Relaxed structures from a DFT study of the reaction O-Hf(NMe2)3* + H2O → O-Hf(NMe2)2(OH)* + HNMe2 (co-reactant's ligand exchange; following O-H* + Hf(NMe2)4 → O-Hf(NMe2)3* + HNMe2; the grafted Hf is bonded to one O and one OH of the surface) on amorphous InGaZnO4 with 6.9 OH per nm²

They can include metastable forms and reference structures, such as a clean host or a free molecule. Learned potentials proposed many of the starting structures, and made any amorphous part.

A slab (C4Ga12H26HfIn12N2O56Zn12), relaxed in r2SCAN+rVV10 with the first 49 atoms held:
125
Lattice="10.829 0 0 0.3179 10.7511 0 0 0 30" pbc="T T F"
H 6.159 1.301 6.038
H 9.985 6.903 6
O 6.706 1.677 6.732
H 1.831 8.44 6.737
O 10.09 6.826 6.95
O 8.868 9.608 7.05
H 6.772 5.285 7.134
O 2.513 8.651 7.381
H 3.297 10.146 7.561
Zn 3.717 7.121 7.902
Zn 6.086 3.032 8.03
O 6.423 4.947 7.963
O 2.601 5.678 8.016
In 7.698 0.346 8.124
Zn 0.766 6.134 8.088
Ga 9.493 8.29 8.071
O 3.888 10.652 8.162
O 5.386 7.717 8.442
O 4.489 2.702 9.114
O 0.259 7.92 9.051
O 1.716 3.176 9.243
Zn 1.709 9.127 9.236
Ga 4.83 9.322 9.173
O 7.258 2.042 9.269
In 2.622 1.39 9.402
H 9.552 5.044 9.396
O 10.501 5.272 9.447
O 6.345 10.305 9.376
O 8.415 7.617 9.45
In 3.377 4.463 9.578
In 6.727 6.307 9.645
O 9.246 10.389 9.787
O 0.994 0.127 9.881
O 3.435 8.629 10.243
In 5.629 1.426 10.6
O 8.09 4.944 10.619
O 4.987 5.459 10.582
Ga 10.218 0.599 10.681
O 9.913 2.411 10.734
Zn 8.079 2.971 10.749
In 10.23 7.105 10.838
In 7.68 9.351 10.783
In 0.573 3.853 10.89
O 3.678 0.929 11.12
O 2.184 5.177 11.183
Zn 4.381 7.154 11.381
O 6.287 7.765 11.385
O 6.467 2.804 11.964
Zn 2.419 8.977 11.968
O 0.564 8.504 11.878
O 6.591 0.075 11.98
O 1.527 2.359 12.123
O 10.398 5.55 12.214
Zn 5.668 4.555 12.263
Ga 8.679 4.987 12.433
O 9.969 0.341 12.523
O 8.766 8.325 12.454
Ga 2.881 1.195 12.862
O 3.299 7.321 12.905
Ga 7.114 7.559 13.064
Ga 10.29 9.337 13.087
O 8.925 3.323 13.188
O 7.182 5.729 13.229
In 2.317 5.43 13.289
O 3.026 10.116 13.32
In 10.755 2.175 13.476
In 6.494 1.212 13.631
O 4.292 4.628 13.648
O 4.425 1.661 13.884
O 5.978 8.482 14.149
Zn 4.064 8.624 14.158
O 1.642 1.352 14.467
O 0.987 4.063 14.542
Ga 4.74 3.254 14.763
O 1.315 6.594 14.822
O 10.777 9.611 14.842
O 6.601 2.909 14.979
Ga 8.393 3.331 14.985
O 7.284 0 15.188
H 6.294 5.685 15.152
Zn 1.846 10.324 15.203
H 1.851 7.263 15.29
O 9.664 2.032 15.39
O 9.14 4.859 15.624
O 8.349 7.948 15.602
Ga 6.92 9.112 15.615
Zn 9.136 0.254 15.736
Ga 0.205 5.343 15.764
O 2.909 8.755 15.764
In 1.664 2.604 16.097
O 6.495 5.79 16.094
O 3.692 3.304 16.291
Zn 10.25 8.401 16.271
Ga 8.395 6.317 16.515
H 3.712 4.248 16.632
H 3.414 8.959 16.56
O 10.299 6.651 16.939
O 1.467 0.727 17.033
O 3.858 5.836 17.012
O 5.779 8.714 16.996
O 1.003 4.287 17.205
H 2.981 6.056 17.343
O 10.004 10.064 17.367
H 0.655 0.519 17.515
Hf 5.485 6.918 17.602
H 0.483 4.276 18.012
H 9.393 10.02 18.106
H 7.116 4.294 18.223
N 7.556 6.36 18.312
H 8.045 8.332 18.848
C 7.577 5.014 18.904
H 8.604 4.683 19.111
C 8.153 7.32 19.246
H 9.22 7.117 19.392
N 4.779 7.198 19.507
H 5.315 9.225 19.622
H 4.095 5.225 19.745
H 7.026 5.002 19.852
H 7.64 7.282 20.212
C 4.861 8.447 20.24
C 4.175 6.157 20.31
H 3.862 8.798 20.54
H 3.16 6.437 20.633
H 4.754 5.95 21.224
H 5.458 8.347 21.161

A slab (C4Ga12H26HfIn12N2O56Zn12), relaxed in r2SCAN+rVV10 with the first 49 atoms held:
125
Lattice="10.829 0 0 0.3179 10.7511 0 0 0 30" pbc="T T F"
H 6.159 1.301 6.038
H 9.985 6.903 6
O 6.706 1.677 6.732
H 1.831 8.44 6.737
O 10.09 6.826 6.95
O 8.868 9.608 7.05
H 6.772 5.285 7.134
O 2.513 8.651 7.381
H 3.297 10.146 7.561
Zn 3.717 7.121 7.902
Zn 6.086 3.032 8.03
O 6.423 4.947 7.963
O 2.601 5.678 8.016
In 7.698 0.346 8.124
Zn 0.766 6.134 8.088
Ga 9.493 8.29 8.071
O 3.888 10.652 8.162
O 5.386 7.717 8.442
O 4.489 2.702 9.114
O 0.259 7.92 9.051
O 1.716 3.176 9.243
Zn 1.709 9.127 9.236
Ga 4.83 9.322 9.173
O 7.258 2.042 9.269
In 2.622 1.39 9.402
H 9.552 5.044 9.396
O 10.501 5.272 9.447
O 6.345 10.305 9.376
O 8.415 7.617 9.45
In 3.377 4.463 9.578
In 6.727 6.307 9.645
O 9.246 10.389 9.787
O 0.994 0.127 9.881
O 3.435 8.629 10.243
In 5.629 1.426 10.6
O 8.09 4.944 10.619
O 4.987 5.459 10.582
Ga 10.218 0.599 10.681
O 9.913 2.411 10.734
Zn 8.079 2.971 10.749
In 10.23 7.105 10.838
In 7.68 9.351 10.783
In 0.573 3.853 10.89
O 3.678 0.929 11.12
O 2.184 5.177 11.183
Zn 4.381 7.154 11.381
O 6.287 7.765 11.385
O 6.467 2.804 11.964
Zn 2.419 8.977 11.968
O 0.564 8.505 11.878
O 6.591 0.075 11.98
O 1.526 2.359 12.124
O 10.398 5.55 12.214
Zn 5.669 4.555 12.262
Ga 8.679 4.987 12.433
O 9.969 0.341 12.523
O 8.765 8.326 12.455
Ga 2.88 1.195 12.862
O 3.299 7.321 12.904
Ga 7.113 7.559 13.064
Ga 10.29 9.338 13.087
O 8.925 3.322 13.187
O 7.182 5.729 13.228
In 2.319 5.43 13.288
O 3.025 10.116 13.321
In 10.755 2.176 13.478
In 6.494 1.211 13.632
O 4.293 4.628 13.648
O 4.425 1.661 13.884
O 5.977 8.479 14.152
Zn 4.063 8.624 14.159
O 1.642 1.353 14.468
O 0.989 4.062 14.542
Ga 4.74 3.254 14.762
O 1.315 6.595 14.818
O 10.775 9.614 14.842
O 6.6 2.908 14.982
Ga 8.392 3.333 14.983
H 6.294 5.686 15.147
O 7.28 -0.001 15.191
Zn 1.844 10.324 15.203
H 1.851 7.264 15.287
O 9.66 2.034 15.393
O 9.143 4.861 15.617
O 8.35 7.95 15.601
Ga 6.919 9.11 15.618
Zn 9.133 0.255 15.738
Ga 0.207 5.345 15.761
O 2.906 8.755 15.762
In 1.664 2.605 16.098
O 6.496 5.787 16.089
O 3.693 3.302 16.29
Zn 10.251 8.403 16.271
Ga 8.397 6.317 16.508
H 3.712 4.247 16.63
H 3.41 8.955 16.561
O 10.301 6.651 16.936
O 1.468 0.729 17.034
O 3.86 5.834 17.005
O 5.785 8.706 17.004
O 1.007 4.291 17.203
H 2.982 6.051 17.337
O 10.002 10.063 17.369
H 0.655 0.522 17.517
Hf 5.488 6.906 17.602
H 0.49 4.285 18.012
H 9.389 10.015 18.106
H 7.164 4.267 18.174
N 7.562 6.339 18.305
C 7.597 4.985 18.876
H 8.042 8.307 18.863
H 8.627 4.672 19.095
C 8.154 7.291 19.25
H 9.221 7.091 19.393
N 4.789 7.17 19.512
H 5.321 9.196 19.644
H 4.111 5.192 19.735
H 7.03 4.946 19.814
H 7.641 7.241 20.216
C 4.183 6.123 20.305
C 4.877 8.41 20.257
H 3.165 6.396 20.622
H 3.881 8.756 20.574
H 4.756 5.913 21.222
H 5.484 8.3 21.17

A slab (C4Ga12H26HfIn12N2O56Zn12), relaxed in r2SCAN+rVV10 with the first 49 atoms held:
125
Lattice="10.829 0 0 0.3179 10.7511 0 0 0 30" pbc="T T F"
H 6.159 1.301 6.038
H 9.985 6.903 6
O 6.706 1.677 6.732
H 1.832 8.44 6.737
O 10.09 6.826 6.95
O 8.868 9.608 7.05
H 6.772 5.285 7.134
O 2.513 8.651 7.381
H 3.297 10.146 7.561
Zn 3.717 7.121 7.902
Zn 6.086 3.032 8.03
O 6.423 4.947 7.963
O 2.601 5.678 8.016
In 7.698 0.346 8.124
Zn 0.766 6.134 8.088
Ga 9.493 8.29 8.071
O 3.888 10.652 8.162
O 5.386 7.717 8.442
O 4.489 2.702 9.114
O 0.259 7.92 9.051
O 1.716 3.176 9.243
Zn 1.709 9.127 9.236
Ga 4.83 9.322 9.173
O 7.258 2.042 9.269
In 2.622 1.39 9.402
H 9.552 5.044 9.396
O 10.501 5.272 9.447
O 8.415 7.617 9.45
O 6.345 10.305 9.376
In 3.377 4.463 9.578
In 6.727 6.307 9.645
O 9.246 10.39 9.787
O 0.994 0.127 9.881
O 3.435 8.628 10.243
In 5.629 1.426 10.6
O 8.09 4.944 10.619
O 4.987 5.459 10.582
Ga 10.218 0.599 10.681
O 9.913 2.411 10.734
Zn 8.079 2.971 10.749
In 10.23 7.105 10.838
In 7.68 9.351 10.783
In 0.573 3.853 10.89
O 3.678 0.929 11.12
O 2.184 5.177 11.183
Zn 4.381 7.154 11.381
O 6.286 7.765 11.385
O 6.467 2.804 11.964
Zn 2.419 8.978 11.968
O 0.566 8.503 11.877
O 6.594 0.075 11.981
O 1.527 2.359 12.123
O 10.405 5.544 12.209
Zn 5.661 4.554 12.268
Ga 8.684 4.981 12.433
O 8.768 8.321 12.449
O 9.968 0.338 12.521
Ga 2.884 1.195 12.862
O 3.306 7.314 12.912
Ga 7.115 7.562 13.064
Ga 10.292 9.333 13.091
O 8.928 3.32 13.193
O 7.183 5.727 13.224
In 2.274 5.444 13.278
O 3.037 10.118 13.31
In 10.756 2.167 13.475
In 6.515 1.212 13.633
O 4.301 4.659 13.69
O 4.438 1.666 13.875
O 5.979 8.463 14.165
Zn 4.06 8.631 14.173
O 1.649 1.356 14.467
O 1.028 4.074 14.547
Ga 4.756 3.242 14.767
O 1.232 6.654 14.755
O 10.767 9.633 14.841
O 6.62 2.905 14.979
Ga 8.418 3.347 15
H 6.54 5.61 15.023
Zn 1.83 10.34 15.21
O 7.6 10.75 15.197
H 4.187 5.825 15.306
H 1.831 7.249 15.254
O 9.676 2.033 15.396
O 9.202 4.871 15.604
O 8.381 7.952 15.591
Ga 6.94 9.101 15.624
O 2.854 8.768 15.728
Zn 9.132 0.257 15.751
Ga 0.247 5.365 15.775
O 6.63 5.704 15.987
In 1.649 2.601 16.105
O 3.954 6.011 16.233
O 3.685 3.326 16.291
Zn 10.287 8.406 16.272
H 3.627 4.3 16.488
Ga 8.455 6.325 16.523
H 3.301 8.864 16.576
O 1.465 0.729 17.04
O 10.332 6.664 16.965
O 5.803 8.656 16.994
O 1.005 4.278 17.195
Hf 5.453 6.802 17.36
O 10.017 10.066 17.375
H 0.662 0.517 17.536
H 0.558 4.332 18.043
H 9.41 9.996 18.115
H 7.207 4.259 18.157
N 7.512 6.348 18.254
H 4.07 4.571 18.824
H 7.882 8.347 18.783
C 7.565 5.013 18.865
N 4.473 6.614 19.135
H 8.589 4.746 19.16
C 7.979 7.349 19.216
C 3.849 5.373 19.537
H 9.028 7.182 19.487
H 2.754 5.469 19.584
H 6.933 4.976 19.76
H 4.719 8.602 19.758
H 7.37 7.317 20.127
C 4.224 7.683 20.08
H 3.149 7.9 20.172
H 4.196 5.04 20.527
H 4.593 7.433 21.086
